Relaxed structures from a DFT study of 4H-SiC (P63mc) with Sb on 6.25% of the Si sites (3.0×10²¹ cm⁻³); periodic array of neutral dopants, site beside 4 C (quasi-cubic), at the undoped r2SCAN lattice

They can include metastable forms, forms that only their symmetry keeps from distorting, and reference structures, such as a clean host or a free molecule. Many lattices were held, and may come from another functional.

A doped cell (Si15C16Sb), relaxed in r2SCAN on the undoped crystal's lattice:
{"group": "P3m1", "cell": {"a": 6.156, "c": 10.077}, "sites": [["C", "1a", 0, 0, 0.2062], ["C", "1a", 0, 0, 0.6891], ["C", "1b", "1/3", "2/3", 0.9366], ["C", "1c", "2/3", "1/3", 0.438], ["C", "3d", 0.0009, 0.5005, 0.6856], ["C", "3d", 0.1674, 0.3349, 0.44], ["C", "3d", 0.3585, 0.1793, 0.9316], ["C", "3d", 0.5002, 0.0004, 0.1875], ["Sb", "1a", 0, 0, 0.0025], ["Si", "1a", 0, 0, 0.5005], ["Si", "1b", "1/3", "2/3", 0.748], ["Si", "1c", "2/3", "1/3", 0.2507], ["Si", "3d", 0.0001, 0.5, 0.5], ["Si", "3d", 0.0019, 0.5009, 0.0007], ["Si", "3d", 0.1695, 0.3389, 0.2546], ["Si", "3d", 0.3378, 0.1689, 0.7449]]}

A doped cell (Si15C16Sb), relaxed in r2SCAN on the undoped crystal's lattice:
{"group": "P3m1", "cell": {"a": 6.156, "c": 10.077}, "sites": [["C", "1a", 0, 0, 0.1874], ["C", "1a", 0, 0, 0.6873], ["C", "1b", "1/3", "2/3", 0.9341], ["C", "1c", "2/3", "1/3", 0.4551], ["C", "3d", 0.0012, 0.5006, 0.6896], ["C", "3d", 0.0257, 0.5129, 0.1807], ["C", "3d", 0.1669, 0.3337, 0.4379], ["C", "3d", 0.3329, 0.1664, 0.938], ["Sb", "1c", "2/3", "1/3", 0.2504], ["Si", "1a", 0, 0, 0.5006], ["Si", "1a", 0, 0, 0.9999], ["Si", "1b", "1/3", "2/3", 0.7498], ["Si", "3d", 0.0035, 0.5018, 0.9946], ["Si", "3d", 0.0058, 0.5029, 0.5051], ["Si", "3d", 0.1662, 0.3324, 0.2502], ["Si", "3d", 0.3325, 0.1663, 0.7501]]}
